Relaxed structures from a DFT study of these cases:
- RuO4 adsorbed on a full inhibitor layer of butyl(dimethylamino)dimethylsilane (bound by SiMe2(nBu)(NMe2) + H* → SiC6H15* + C2H7N; 2.1 per nm²) on amorphous SiO2 with 4.1 OH per nm²
- the reaction [C6H14Si]H* + RuO4 → [C6H14Si]ORuO2(OH)* at a full inhibitor layer of butyl(dimethylamino)dimethylsilane (bound by SiMe2(nBu)(NMe2) + H* → SiC6H15* + C2H7N; 2.1 per nm²) on amorphous SiO2 with 4.1 OH per nm²
- the reaction O-H* + RuO4 → O-RuO3(OH)* at a full inhibitor layer of butyl(dimethylamino)dimethylsilane (bound by SiMe2(nBu)(NMe2) + H* → SiC6H15* + C2H7N; 2.1 per nm²) on amorphous SiO2 with 4.1 OH per nm²
- RuO4 adsorbed on a full inhibitor layer of butyl(dimethylamino)dimethylsilane (bound by SiMe2(nBu)(NMe2) + H* → SiC6H15* + C2H7N; 2.1 per nm²), less one molecule per cell, on amorphous SiO2 with 4.1 OH per nm²
- the reaction [C6H14Si]H* + RuO4 → [C6H14Si]ORuO2(OH)* at a full inhibitor layer of butyl(dimethylamino)dimethylsilane (bound by SiMe2(nBu)(NMe2) + H* → SiC6H15* + C2H7N; 2.1 per nm²), less one molecule per cell, on amorphous SiO2 with 4.1 OH per nm²
- the reaction O-H* + RuO4 → O-RuO3(OH)* at a full inhibitor layer of butyl(dimethylamino)dimethylsilane (bound by SiMe2(nBu)(NMe2) + H* → SiC6H15* + C2H7N; 2.1 per nm²), less one molecule per cell, on amorphous SiO2 with 4.1 OH per nm²

They can include metastable forms and reference structures, such as a clean host or a free molecule. Learned potentials proposed many of the starting structures, and made any amorphous part.

A slab (C18H54O64RuSi32), relaxed in r2SCAN+rVV10 with the first 34 atoms held:
169
Lattice="12.0481 0 0 -0.1842 12.0409 0 0 0 27.5" pbc="T T F"
H 6.495 8.504 6
H 1.397 2.37 6.221
H 5.891 4.253 6.189
H 11.44 11.547 6.235
O 0.269 11.591 6.618
O 0.771 2.226 6.933
O 8.161 3.645 7.092
H 10.633 4.226 7.212
Si 6.606 3.958 7.436
Si 6.571 8.685 7.449
Si 0.771 0.764 7.654
O 7.192 10.182 7.743
H 2.94 4.14 7.884
Si 9.444 3.98 8.027
O 5.941 2.668 8.148
O 7.549 7.546 8.092
O 5.076 8.57 8.086
O 2.237 0.405 8.21
O 6.488 5.182 8.481
O 9.145 0.083 8.704
O 11.695 0.874 8.784
O 9.067 5.368 8.81
O 3.884 10.753 8.875
O 9.703 2.679 8.951
Si 7.654 6.183 8.968
Si 7.948 10.878 9
Si 3.326 0.06 9.347
Si 10.2 1.178 9.301
Si 4.285 9.267 9.312
O 8.806 9.659 9.647
O 2.968 8.441 9.835
O 6.863 11.426 10.101
O 5.329 9.28 10.562
O 2.308 11.819 10.685
Si 3.01 4.304 9.329
O 3.012 5.898 9.471
O 4.472 1.163 9.662
Si 5.361 2.518 9.668
O 4.374 3.745 9.989
O 1.789 3.616 10.145
O 7.317 6.452 10.525
Si 2.843 7.027 10.582
O 6.523 2.633 10.812
O 10.329 1.091 10.904
Si 9.182 9.472 11.218
O 1.397 6.808 11.285
O 11.717 3.264 11.537
O 10.66 10.027 11.467
O 4.123 7.035 11.593
Si 1.28 3.329 11.657
O 8.996 7.967 11.748
Si 7.094 11.493 11.701
O 9.041 3.172 11.789
Si 10.449 2.35 11.929
Si 4.968 8.399 11.918
Si 7.605 2.442 12.009
Si 7.662 7.062 11.977
Si 1.996 0.314 12.121
O 7.94 0.864 12.051
O 8.158 10.357 12.113
O 1.97 1.947 12.196
O 0.299 11.867 12.305
O 6.402 7.96 12.52
O 1.647 4.592 12.639
Si 1.125 6.138 12.744
Si 11.44 10.621 12.747
O 5.833 11.318 12.698
O 3.971 9.271 12.85
O 7.971 5.93 13.07
O 0.338 9.393 13.201
O 11.654 6.183 13.316
O 2.72 11.639 13.262
O 10.745 1.811 13.413
O 7.114 2.763 13.524
O 1.907 7.173 13.746
H 4.478 2.609 13.797
H 3.848 4.257 13.822
Si 3.342 10.295 13.938
O 10.407 11.218 13.865
Si 1.133 8.51 14.303
H 7.867 10.165 14.258
Si 5.927 11.273 14.346
Si 10.328 0.682 14.488
C 4.138 3.413 14.45
Si 8.385 5.892 14.648
H 2.153 2.63 14.712
O 8.758 0.945 14.784
Si 7.397 1.82 14.83
O 9.641 6.923 14.847
O 7.115 10.302 14.845
O 6.201 0.736 14.906
Si 11.218 6.598 14.856
O 2.262 9.513 14.87
O 4.529 10.732 14.925
H 5.003 3.76 15.03
O 8.932 4.422 15.044
H 4.937 8.211 15.219
C 2.985 2.971 15.337
O -0.01 7.956 15.303
O 7.148 6.334 15.548
H 2.207 4.934 15.589
H 8.431 3.966 15.742
H 4.086 6.744 15.706
O 11.18 0.855 15.828
H 3.269 2.103 15.944
O 11.641 5.44 15.864
C 4.698 7.574 16.071
O 7.292 2.681 16.207
C 2.484 4.092 16.238
H 1.542 11.543 16.163
H 10.801 9.762 16.395
H 5.302 2.57 16.538
H 0.714 2.906 16.619
Si 6.289 6.967 16.806
H 4.1 8.167 16.767
H 3.304 4.464 16.864
H 7.374 9.18 16.953
C 1.301 3.682 17.129
H 9.424 10.593 17.126
Si 11.602 0.004 17.198
C 10.502 10.425 17.208
C 1.222 11.834 17.169
H 1.852 0.779 17.349
H 3.706 10.604 17.31
O 5.204 2.176 17.422
H 5.652 4.71 17.426
Si 0.129 5.104 17.393
H 1.838 6.898 17.448
O 7.847 0.47 17.483
C 7.278 8.317 17.613
H 10.135 3.852 17.918
H 8.284 7.966 17.86
H 1.425 9.821 17.934
Ru 6.96 1.79 18.027
C 5.956 5.582 18.019
H 1.655 3.24 18.066
C 1.002 6.6 18.087
H 10.677 9.894 18.149
H 0.326 7.456 18.163
C 1.763 10.833 18.193
C 3.285 10.84 18.292
C 10.671 4.674 18.396
H 9.991 5.53 18.447
H 6.896 5.309 18.512
H 3.969 6.243 18.522
H 6.803 8.645 18.541
H 3.619 11.858 18.528
C 11.116 1.012 18.686
H 10.046 1.229 18.7
H 11.65 1.963 18.717
O 7.948 2.978 18.683
C 4.865 5.895 19.047
H 1.398 6.391 19.084
H 3.502 8.842 19.112
H 1.346 11.045 19.187
H 4.188 3.869 19.286
C 3.812 9.867 19.337
O 6.12 1.189 19.361
H 10.908 4.373 19.419
H 4.903 9.883 19.385
H 11.352 0.467 19.604
H 5.183 6.73 19.685
C 4.476 4.708 19.931
H 3.432 10.114 20.332
H 6.484 3.979 20.359
H 3.583 4.972 20.51
C 5.575 4.271 20.89
H 5.259 3.419 21.495
H 5.846 5.083 21.569

A slab (C18H54O60Si32), relaxed in r2SCAN+rVV10 with the first 34 atoms held:
164
Lattice="12.0481 0 0 -0.1842 12.0409 0 0 0 30" pbc="T T F"
H 6.495 8.504 6
H 1.397 2.37 6.221
H 5.891 4.253 6.189
H 11.44 11.547 6.235
O 0.269 11.591 6.618
O 0.771 2.226 6.933
O 8.161 3.645 7.092
H 10.633 4.226 7.212
Si 6.606 3.958 7.436
Si 6.571 8.685 7.449
Si 0.771 0.764 7.654
O 7.192 10.182 7.744
H 2.94 4.14 7.884
Si 9.444 3.98 8.027
O 5.941 2.668 8.148
O 7.549 7.546 8.092
O 5.076 8.57 8.086
O 2.237 0.405 8.21
O 6.488 5.182 8.481
O 9.145 0.083 8.704
O 11.695 0.874 8.784
O 9.067 5.368 8.81
O 3.884 10.753 8.875
O 9.703 2.679 8.951
Si 7.654 6.183 8.968
Si 7.948 10.878 9.001
Si 3.326 0.06 9.346
Si 10.2 1.178 9.301
Si 4.285 9.267 9.312
O 8.806 9.659 9.647
O 2.968 8.441 9.835
O 6.863 11.426 10.101
O 5.329 9.28 10.562
O 2.308 11.819 10.685
Si 3.014 4.3 9.332
O 3.008 5.894 9.488
O 4.471 1.163 9.66
Si 5.365 2.514 9.668
O 4.38 3.744 9.99
O 1.796 3.608 10.149
O 7.302 6.461 10.517
Si 2.843 7.032 10.59
O 6.53 2.615 10.805
O 10.351 1.087 10.902
Si 9.181 9.464 11.216
O 1.397 6.827 11.3
O 11.719 3.274 11.545
O 10.67 9.997 11.451
O 4.117 7.047 11.608
Si 1.281 3.328 11.661
Si 7.1 11.495 11.705
O 9.051 3.162 11.759
O 8.996 7.957 11.751
Si 10.457 2.346 11.929
Si 4.967 8.41 11.924
O 7.976 0.856 12.038
Si 7.619 2.429 11.997
Si 7.653 7.066 11.966
Si 1.997 0.312 12.123
O 8.153 10.344 12.107
O 1.96 1.945 12.208
O 0.304 11.849 12.305
O 6.403 7.962 12.52
O 1.644 4.6 12.637
Si 11.436 10.607 12.731
O 5.853 11.36 12.727
Si 1.134 6.147 12.753
O 3.989 9.289 12.865
O 7.937 5.907 13.038
O 0.33 9.384 13.216
O 11.666 6.193 13.341
O 2.723 11.645 13.266
O 10.773 1.794 13.41
O 7.136 2.763 13.504
H 3.76 4.026 13.694
O 1.909 7.177 13.767
O 10.369 11.195 13.818
H 4.559 2.463 13.867
Si 3.362 10.315 13.953
Si 1.142 8.521 14.316
H 7.901 10.227 14.32
C 4.172 3.32 14.418
Si 5.952 11.317 14.382
Si 10.334 0.656 14.469
O 9.363 4.255 14.498
Si 8.561 5.67 14.51
O 8.788 0.966 14.815
Si 7.438 1.879 14.859
H 2.366 2.267 14.947
H 5.02 3.808 14.904
Si 11.219 6.622 14.869
O 9.621 6.874 14.854
O 2.276 9.521 14.878
O 7.105 10.29 14.859
O 4.542 10.769 14.941
O 6.269 0.764 14.97
H 4.504 6.471 14.966
H 5.44 7.979 14.961
H 10.108 4.186 15.11
H 1.991 4.69 15.275
O -0.007 7.964 15.326
C 3.123 2.894 15.432
O 7.4 5.601 15.623
C 5.012 7.203 15.599
O 11.238 0.728 15.796
O 11.559 5.432 15.896
H 7.403 3.759 16.046
C 2.422 4.081 16.078
H 3.585 2.272 16.207
O 7.377 2.798 16.176
H 4.26 7.684 16.233
H 9.896 9.865 16.378
H 2.199 0.299 16.592
H 3.16 4.722 16.572
Si 6.359 6.45 16.63
H 0.725 2.868 16.659
H 7.695 8.515 16.767
H 0.684 10.249 16.85
H 8.676 11.029 16.907
H 4.731 0.415 17.146
C 1.325 3.688 17.078
C 9.662 10.618 17.136
H 5.343 4.318 17.24
Si 10.988 11.92 17.238
H 1.926 6.892 17.264
H 3.233 10.309 17.348
Si 0.19 5.126 17.396
C 7.344 7.772 17.485
C 0.566 11.069 17.568
C 1.835 11.921 17.589
C 5.728 5.163 17.826
H 1.768 3.302 18.003
C 1.138 6.623 17.971
H 8.212 7.357 18.004
C 3.069 11.142 18.039
H 10.155 3.997 18.092
H 0.491 7.494 18.093
H 9.585 10.096 18.095
C 4.319 12.007 18.115
H 6.73 8.295 18.223
H 1.883 0.743 18.254
H 9.812 1.606 18.334
H 7.725 4.444 18.286
H 4.865 5.563 18.373
H 5.194 11.427 18.421
C 10.801 4.767 18.522
H 0.442 10.576 18.543
C 10.763 1.117 18.564
H 11.528 1.89 18.651
H 10.196 5.666 18.665
H 4.375 0.778 18.837
H 6.173 2.605 18.788
C 6.785 4.652 18.812
H 1.613 6.417 18.935
H 2.864 10.696 19.02
H 10.662 0.632 19.538
C 6.36 3.381 19.538
H 11.116 4.418 19.508
H 7.018 5.435 19.543
H 8.36 2.716 20.037
H 5.406 3.558 20.048
C 7.404 2.897 20.534
H 7.099 1.967 21.018
H 7.577 3.641 21.317

A slab (C18H54O64RuSi32), relaxed in r2SCAN+rVV10 with the first 34 atoms held:
169
Lattice="12.0481 0 0 -0.1842 12.0409 0 0 0 27.5" pbc="T T F"
H 6.495 8.504 6
H 1.397 2.37 6.221
H 5.891 4.253 6.189
H 11.44 11.547 6.235
O 0.269 11.591 6.618
O 0.771 2.226 6.933
O 8.161 3.645 7.092
H 10.633 4.226 7.212
Si 6.606 3.958 7.436
Si 6.571 8.685 7.449
Si 0.771 0.764 7.654
O 7.192 10.182 7.743
H 2.94 4.14 7.884
Si 9.444 3.98 8.027
O 5.941 2.668 8.148
O 7.549 7.546 8.092
O 5.076 8.57 8.086
O 2.237 0.405 8.21
O 6.488 5.182 8.481
O 9.145 0.083 8.704
O 11.695 0.874 8.784
O 9.067 5.368 8.81
O 3.884 10.753 8.875
O 9.703 2.679 8.951
Si 7.654 6.183 8.968
Si 7.948 10.878 9
Si 3.326 0.06 9.347
Si 10.2 1.178 9.301
Si 4.285 9.267 9.312
O 8.806 9.659 9.647
O 2.968 8.441 9.835
O 6.863 11.426 10.101
O 5.329 9.28 10.562
O 2.308 11.819 10.685
Si 3.008 4.301 9.331
O 2.998 5.895 9.483
O 4.47 1.164 9.66
Si 5.361 2.516 9.667
O 4.375 3.746 9.988
O 1.789 3.609 10.146
O 7.309 6.458 10.519
Si 2.839 7.031 10.588
O 6.527 2.62 10.801
O 10.35 1.094 10.903
Si 9.178 9.469 11.219
O 1.395 6.828 11.302
O 11.712 3.282 11.543
O 10.659 10.014 11.474
O 4.12 7.038 11.599
Si 1.275 3.331 11.657
Si 7.099 11.502 11.704
O 9.043 3.169 11.766
O 8.997 7.96 11.751
Si 10.451 2.354 11.93
Si 4.971 8.399 11.917
O 7.975 0.862 12.032
Si 7.61 2.434 11.997
Si 7.659 7.063 11.969
Si 1.994 0.312 12.122
O 8.146 10.347 12.109
O 1.952 1.945 12.198
O 0.303 11.849 12.316
O 6.404 7.957 12.518
O 1.643 4.601 12.634
O 5.85 11.373 12.724
Si 1.13 6.148 12.756
O 3.989 9.283 12.847
Si 11.426 10.618 12.757
O 7.947 5.911 13.047
O 0.309 9.389 13.244
O 11.664 6.19 13.35
O 2.728 11.644 13.26
O 10.767 1.81 13.413
O 7.105 2.764 13.498
H 3.728 3.864 13.67
H 4.483 2.276 13.826
O 1.906 7.179 13.767
Si 3.366 10.306 13.933
O 10.376 11.223 13.853
Si 1.138 8.518 14.328
H 7.911 10.237 14.315
C 4.108 3.133 14.385
Si 5.955 11.32 14.377
Si 10.315 0.689 14.486
O 9.326 4.25 14.539
Si 8.546 5.679 14.532
O 8.761 0.987 14.801
Si 7.408 1.892 14.86
H 2.243 2.158 14.879
H 4.958 3.591 14.897
Si 11.223 6.612 14.883
O 9.625 6.867 14.873
H 5.408 7.964 14.948
O 2.283 9.519 14.865
O 7.114 10.3 14.853
O 4.547 10.755 14.924
O 6.253 0.76 14.986
H 10.082 4.185 15.137
H 4.419 6.496 15.07
H 2.017 4.592 15.265
O -0.002 7.954 15.342
C 3.034 2.729 15.38
O 7.371 5.636 15.628
C 4.982 7.237 15.643
O 11.181 0.809 15.834
O 11.567 5.416 15.902
H 3.464 2.061 16.136
H 7.377 3.768 16.062
C 2.407 3.939 16.057
O 7.319 2.807 16.178
H 4.283 7.779 16.289
H 9.874 9.931 16.413
H 0.852 10.796 16.429
H 0.638 2.827 16.629
H 3.185 4.521 16.561
Si 6.346 6.49 16.655
H 3.179 11.064 16.708
H 7.645 8.583 16.783
H 8.663 11.098 16.952
C 1.288 3.604 17.051
H 2.084 6.76 17.103
C 9.648 10.682 17.175
H 5.332 4.361 17.294
Si 10.976 11.981 17.268
Si 0.249 5.111 17.38
C 0.578 11.125 17.439
H 4.797 0.641 17.457
C 7.337 7.814 17.495
H 2.008 0.864 17.604
C 3.082 11.206 17.787
C 5.728 5.212 17.864
C 1.328 6.549 17.864
H 1.706 3.196 17.978
H 8.232 7.41 17.974
H 0.75 7.46 18.03
H 0.423 10.201 18.008
C 1.75 11.903 18.04
H 9.577 10.158 18.132
H 10.219 4.087 18.243
O 3.035 9.837 18.222
C 4.31 11.988 18.244
H 7.727 4.487 18.31
H 6.733 8.297 18.269
H 4.878 5.629 18.419
H 5.153 11.318 18.425
H 9.855 1.63 18.49
C 10.82 1.14 18.644
C 10.914 4.854 18.594
H 11.586 1.914 18.713
H 10.348 5.779 18.737
C 6.796 4.714 18.845
H 1.851 6.305 18.794
H 6.17 2.671 18.886
H 1.79 0.001 19.12
H 4.314 0.562 19.134
H 10.781 0.621 19.606
C 6.374 3.466 19.612
H 11.283 4.54 19.573
H 7.042 5.513 19.553
Ru 2.865 9.14 19.953
H 8.379 2.803 20.099
H 5.431 3.667 20.133
O 4.092 8.003 20.132
O 1.219 8.945 20.227
H 3.709 11.355 20.291
C 7.432 3.006 20.606
O 3.407 10.666 20.899
H 7.132 2.095 21.127
H 7.621 3.774 21.36

A slab (C12H40O64RuSi31), relaxed in r2SCAN+rVV10 with the first 34 atoms held:
148
Lattice="12.0481 0 0 -0.1842 12.0409 0 0 0 30" pbc="T T F"
H 6.495 8.504 6
H 1.397 2.37 6.221
H 5.891 4.253 6.189
H 11.44 11.547 6.235
O 0.269 11.591 6.618
O 0.771 2.226 6.933
O 8.161 3.645 7.092
H 10.633 4.226 7.212
Si 6.606 3.958 7.436
Si 6.571 8.685 7.449
Si 0.771 0.764 7.654
O 7.192 10.182 7.744
H 2.94 4.14 7.884
Si 9.444 3.98 8.027
O 5.941 2.668 8.148
O 7.549 7.546 8.092
O 5.076 8.57 8.086
O 2.237 0.405 8.21
O 6.488 5.182 8.481
O 9.145 0.083 8.704
O 11.695 0.874 8.784
O 9.067 5.368 8.81
O 3.884 10.753 8.875
O 9.703 2.679 8.951
Si 7.654 6.183 8.968
Si 7.948 10.878 9.001
Si 3.326 0.06 9.346
Si 10.2 1.178 9.301
Si 4.285 9.267 9.312
O 8.806 9.659 9.647
O 2.968 8.441 9.835
O 6.863 11.426 10.101
O 5.329 9.28 10.562
O 2.308 11.819 10.685
Si 3.01 4.303 9.331
O 3.001 5.896 9.489
O 4.468 1.164 9.659
Si 5.36 2.515 9.666
O 4.376 3.746 9.988
O 1.789 3.609 10.141
O 7.31 6.456 10.521
Si 2.841 7.034 10.593
O 6.522 2.615 10.804
O 10.352 1.096 10.901
Si 9.179 9.469 11.218
O 1.397 6.829 11.308
O 11.709 3.296 11.534
O 10.667 10.003 11.466
O 4.117 7.048 11.607
O 9.036 3.174 11.746
Si 1.273 3.333 11.652
O 8.999 7.96 11.748
Si 7.099 11.498 11.708
Si 10.446 2.367 11.913
Si 4.969 8.41 11.925
O 7.975 0.861 12.037
Si 7.609 2.432 11.996
Si 7.659 7.066 11.969
Si 1.997 0.309 12.121
O 8.156 10.351 12.108
O 1.939 1.941 12.191
O 0.311 11.833 12.314
O 6.404 7.958 12.518
O 1.652 4.598 12.632
Si 11.431 10.604 12.749
O 5.854 11.363 12.733
Si 1.141 6.145 12.762
O 3.99 9.289 12.865
O 7.958 5.92 13.051
O 0.288 9.37 13.268
O 2.724 11.644 13.265
O 10.756 1.818 13.393
O 11.678 6.177 13.363
O 7.12 2.767 13.5
H 3.736 3.796 13.669
H 4.474 2.195 13.773
O 1.913 7.179 13.773
O 10.39 11.233 13.838
Si 3.362 10.313 13.956
Si 1.141 8.511 14.344
C 4.097 3.032 14.36
Si 5.948 11.316 14.391
Si 10.311 0.692 14.461
O 9.345 4.236 14.509
Si 8.567 5.665 14.527
H 7.942 10.274 14.455
O 8.78 0.996 14.828
H 2.204 2.087 14.778
Si 7.417 1.895 14.865
H 4.943 3.458 14.905
Si 11.246 6.575 14.904
O 9.649 6.84 14.899
H 5.379 7.895 14.917
O 2.272 9.525 14.88
O 7.078 10.272 14.879
O 4.536 10.77 14.944
O 6.27 0.761 14.975
H 4.47 6.373 14.985
H 10.091 4.154 15.117
C 3.003 2.603 15.323
H 2.057 4.507 15.286
O 0.018 7.92 15.371
O 7.395 5.608 15.626
C 4.969 7.137 15.587
O 11.148 0.83 15.845
H 12.016 0.422 15.91
O 11.593 5.369 15.905
H 3.402 1.882 16.047
C 2.399 3.795 16.049
H 7.383 3.779 16.045
O 9.614 9.845 16.143
O 7.326 2.819 16.172
H 4.216 7.628 16.209
H 0.568 2.726 16.504
H 3.182 4.317 16.609
Si 6.338 6.443 16.629
H 7.562 8.571 16.734
C 1.241 3.444 16.988
O 0.117 10.419 17.025
H 2.107 6.556 17.201
H 5.359 4.308 17.289
Si 0.234 4.956 17.378
C 7.294 7.801 17.46
Ru 10.629 9.884 17.479
H 1.61 2.956 17.897
C 5.746 5.166 17.851
H 8.207 7.416 17.922
C 1.344 6.334 17.952
H 10.231 3.826 18.144
O 10.731 8.34 18.147
H 0.796 7.253 18.161
H 6.695 8.276 18.242
H 7.742 4.431 18.273
H 4.89 5.569 18.408
C 10.867 4.627 18.535
O 9.997 10.929 18.632
H 10.247 5.517 18.666
C 6.829 4.685 18.823
H 6.134 2.666 18.942
H 1.862 6.033 18.867
H 11.216 4.316 19.522
H 7.105 5.5 19.502
C 6.409 3.466 19.636
H 8.398 2.696 20.006
H 5.506 3.709 20.208
C 7.508 2.982 20.572
H 7.191 2.115 21.153
H 7.801 3.766 21.274

A slab (C12H40O64RuSi31), relaxed in r2SCAN+rVV10 with the first 34 atoms held:
148
Lattice="12.0481 0 0 -0.1842 12.0409 0 0 0 30" pbc="T T F"
H 6.495 8.504 6
H 1.397 2.37 6.221
H 5.891 4.253 6.189
H 11.44 11.547 6.235
O 0.269 11.591 6.618
O 0.771 2.226 6.933
O 8.161 3.645 7.092
H 10.633 4.226 7.212
Si 6.606 3.958 7.436
Si 6.571 8.685 7.449
Si 0.771 0.764 7.654
O 7.192 10.182 7.744
H 2.94 4.14 7.884
Si 9.444 3.98 8.027
O 5.941 2.668 8.148
O 7.549 7.546 8.092
O 5.076 8.57 8.086
O 2.237 0.405 8.21
O 6.488 5.182 8.481
O 9.145 0.083 8.704
O 11.695 0.874 8.784
O 9.067 5.368 8.81
O 3.884 10.753 8.875
O 9.703 2.679 8.951
Si 7.654 6.183 8.968
Si 7.948 10.878 9.001
Si 3.326 0.06 9.346
Si 10.2 1.178 9.301
Si 4.285 9.267 9.312
O 8.806 9.659 9.647
O 2.968 8.441 9.835
O 6.863 11.426 10.101
O 5.329 9.28 10.562
O 2.308 11.819 10.685
Si 3.008 4.291 9.329
O 3.003 5.886 9.479
O 4.47 1.162 9.657
Si 5.36 2.513 9.663
O 4.376 3.742 9.99
O 1.791 3.576 10.128
O 7.319 6.448 10.525
Si 2.846 7.027 10.578
O 6.529 2.613 10.789
O 10.346 1.094 10.901
Si 9.174 9.476 11.224
O 1.394 6.824 11.276
O 11.717 3.284 11.542
O 10.649 10.022 11.511
Si 1.283 3.315 11.646
O 4.123 7.039 11.592
O 9.032 3.172 11.748
O 9.002 7.965 11.748
Si 7.086 11.503 11.708
Si 10.443 2.364 11.915
Si 4.975 8.398 11.92
Si 7.6 2.439 11.995
Si 7.67 7.061 11.972
Si 1.992 0.293 12.128
O 7.959 0.864 12.052
O 8.135 10.348 12.112
O 1.944 1.928 12.206
O 0.308 11.818 12.348
O 6.41 7.95 12.513
O 1.694 4.593 12.592
Si 1.164 6.131 12.727
O 5.832 11.362 12.722
Si 11.406 10.613 12.809
O 4.008 9.272 12.873
O 7.98 5.93 13.066
O 11.702 6.142 13.33
O 0.242 9.364 13.339
O 2.728 11.618 13.256
O 10.739 1.816 13.394
O 7.069 2.797 13.479
O 1.933 7.176 13.725
H 3.845 3.077 13.819
O 10.364 11.252 13.896
Si 3.363 10.291 13.951
H 7.881 10.263 14.303
Si 1.144 8.475 14.35
Si 5.93 11.348 14.379
Si 10.281 0.727 14.497
O 9.293 4.183 14.517
Si 8.579 5.644 14.54
O 8.746 1.062 14.84
C 3.798 3.481 14.832
H 4.007 4.553 14.768
O 6.219 0.801 14.94
Si 7.369 1.938 14.855
H 1.651 3.724 14.932
Si 11.304 6.491 14.889
O 9.709 6.765 14.927
O 2.286 9.488 14.877
O 7.106 10.352 14.868
O 4.524 10.784 14.949
H 10.097 4.084 15.042
H 4.594 6.801 15.017
H 5.689 8.196 14.987
H 2.217 2.149 15.422
H 4.599 3.016 15.411
O 0.08 7.816 15.391
C 2.449 3.219 15.483
O 7.405 5.64 15.642
C 5.189 7.476 15.636
O 11.687 5.218 15.803
H 12.013 0.557 15.918
O 11.12 0.916 15.866
H 7.294 3.817 16.049
O 7.217 2.857 16.161
H 4.505 8.039 16.278
O 1.657 11.99 16.267
Si 6.447 6.577 16.659
H 8.015 8.476 16.834
C 2.406 3.653 16.944
H 2.7 4.709 17.011
H 0.577 2.507 17.228
H 5.139 4.61 17.181
O 4.266 0.795 17.288
Si 11.854 4.821 17.424
H 3.184 3.111 17.496
H 9.822 3.394 17.482
C 7.56 7.778 17.54
C 1.035 3.431 17.599
Ru 2.73 11.883 17.575
H 9.437 5.082 17.836
C 5.622 5.367 17.81
O 3.189 10.281 17.798
C 10.171 4.289 18.004
H 1.36 6.683 17.96
H 8.359 7.273 18.088
H 11.735 7.168 18.211
H 7.381 4.221 18.341
H 4.801 5.887 18.321
C 0.39 6.34 18.327
H 6.986 8.368 18.259
H 1.146 3.292 18.682
C 6.515 4.668 18.838
H 5.394 2.847 18.876
O 2.142 0.395 18.962
H 10.168 4.065 19.074
H 0.49 6.133 19.395
H 6.916 5.403 19.547
C 5.793 3.565 19.602
H 7.543 2.381 20.064
H 4.929 3.991 20.126
C 6.704 2.846 20.587
H 6.175 2.061 21.13
H 7.115 3.542 21.322

A slab (C12H40O64RuSi31), relaxed in r2SCAN+rVV10 with the first 34 atoms held:
148
Lattice="12.0481 0 0 -0.1842 12.0409 0 0 0 30" pbc="T T F"
H 6.495 8.504 6
H 1.397 2.37 6.221
H 5.891 4.253 6.189
H 11.44 11.547 6.235
O 0.269 11.591 6.618
O 0.771 2.226 6.933
O 8.161 3.645 7.092
H 10.633 4.226 7.212
Si 6.606 3.958 7.436
Si 6.571 8.685 7.449
Si 0.771 0.764 7.654
O 7.192 10.182 7.744
H 2.94 4.14 7.884
Si 9.444 3.98 8.027
O 5.941 2.668 8.148
O 7.549 7.546 8.092
O 5.076 8.57 8.086
O 2.237 0.405 8.21
O 6.488 5.182 8.481
O 9.145 0.083 8.704
O 11.695 0.874 8.784
O 9.067 5.368 8.81
O 3.884 10.753 8.875
O 9.703 2.679 8.951
Si 7.654 6.183 8.968
Si 7.948 10.878 9.001
Si 3.326 0.06 9.346
Si 10.2 1.178 9.301
Si 4.285 9.267 9.312
O 8.806 9.659 9.647
O 2.968 8.441 9.835
O 6.863 11.426 10.101
O 5.329 9.28 10.562
O 2.308 11.819 10.685
Si 3.013 4.298 9.331
O 3.013 5.893 9.471
O 4.469 1.163 9.658
Si 5.361 2.514 9.663
O 4.381 3.745 9.988
O 1.802 3.601 10.156
O 7.314 6.456 10.522
Si 2.854 7.025 10.579
O 6.533 2.614 10.786
O 10.349 1.097 10.902
Si 9.184 9.471 11.218
O 1.411 6.806 11.289
O 10.667 10.011 11.481
O 11.729 3.283 11.555
O 4.133 7.037 11.59
O 9.04 3.175 11.74
Si 1.296 3.321 11.672
O 9.002 7.964 11.75
Si 7.094 11.499 11.704
Si 10.45 2.368 11.915
Si 4.975 8.401 11.922
Si 7.608 2.442 11.986
Si 7.667 7.064 11.97
Si 2.001 0.296 12.133
O 7.957 0.865 12.057
O 8.155 10.354 12.106
O 1.961 1.93 12.218
O 0.311 11.828 12.344
O 6.411 7.956 12.52
O 1.691 4.588 12.644
Si 1.167 6.134 12.748
O 5.84 11.333 12.708
Si 11.415 10.609 12.78
O 3.992 9.263 12.872
O 7.972 5.917 13.049
O 11.697 6.169 13.331
O 0.261 9.369 13.308
O 2.738 11.62 13.262
O 10.731 1.822 13.399
O 7.095 2.807 13.477
O 1.932 7.183 13.746
O 10.337 11.227 13.848
Si 3.37 10.292 13.961
Si 1.145 8.495 14.347
H 7.904 10.247 14.251
Si 5.948 11.322 14.364
Si 10.289 0.699 14.463
O 9.319 4.205 14.53
Si 8.578 5.654 14.526
O 8.756 1.032 14.849
Si 7.38 1.923 14.835
O 7.148 10.347 14.842
O 6.229 0.79 14.894
Si 11.277 6.538 14.882
O 9.681 6.808 14.89
O 2.277 9.511 14.886
O 4.557 10.746 14.942
H 3.454 1.744 15.05
H 1.715 3.398 15.022
H 4.497 6.383 15.049
H 5.353 7.931 14.958
H 10.1 4.132 15.095
O 0.059 7.862 15.381
H 4.176 3.235 15.617
O 7.405 5.633 15.626
C 4.984 7.162 15.64
O 11.265 0.871 15.749
O 11.626 5.287 15.83
C 3.452 2.454 15.883
C 2.059 3.074 16.01
H 7.336 3.782 16.056
O 7.227 2.824 16.155
H 11.334 0.106 16.326
H 1.357 2.296 16.33
H 4.228 7.629 16.278
H 2.614 5.09 16.589
Si 6.398 6.502 16.646
H 7.692 8.596 16.611
O 9.361 10.804 16.935
H 4.898 1.306 17.022
C 1.995 4.267 16.973
C 3.904 1.735 17.148
Si 0.277 4.901 17.304
H 3.214 0.922 17.393
H 11.121 2.741 17.355
H 5.403 4.408 17.396
C 7.387 7.892 17.389
O 6.753 11.543 17.482
H 2.433 4 17.944
C 5.855 5.258 17.924
H 8.281 7.528 17.899
H 3.943 2.408 18.007
C 11.221 3.595 18.029
H 0.968 7.194 17.955
Ru 8.338 11.577 18.037
H 6.78 8.439 18.117
O 9.024 1.13 18.217
H 10.219 3.99 18.218
H 7.867 4.496 18.22
C 0.311 6.428 18.369
H 5.052 5.686 18.536
H 11.363 6.866 18.474
C 6.99 4.757 18.826
H 6.369 2.716 18.971
H 11.611 3.224 18.98
H 0.669 6.182 19.372
H 7.314 5.566 19.492
O 8.426 10.794 19.524
C 6.611 3.536 19.656
H 8.637 2.89 20.066
H 5.694 3.753 20.217
C 7.717 3.111 20.612
H 7.442 2.217 21.176
H 7.94 3.902 21.332
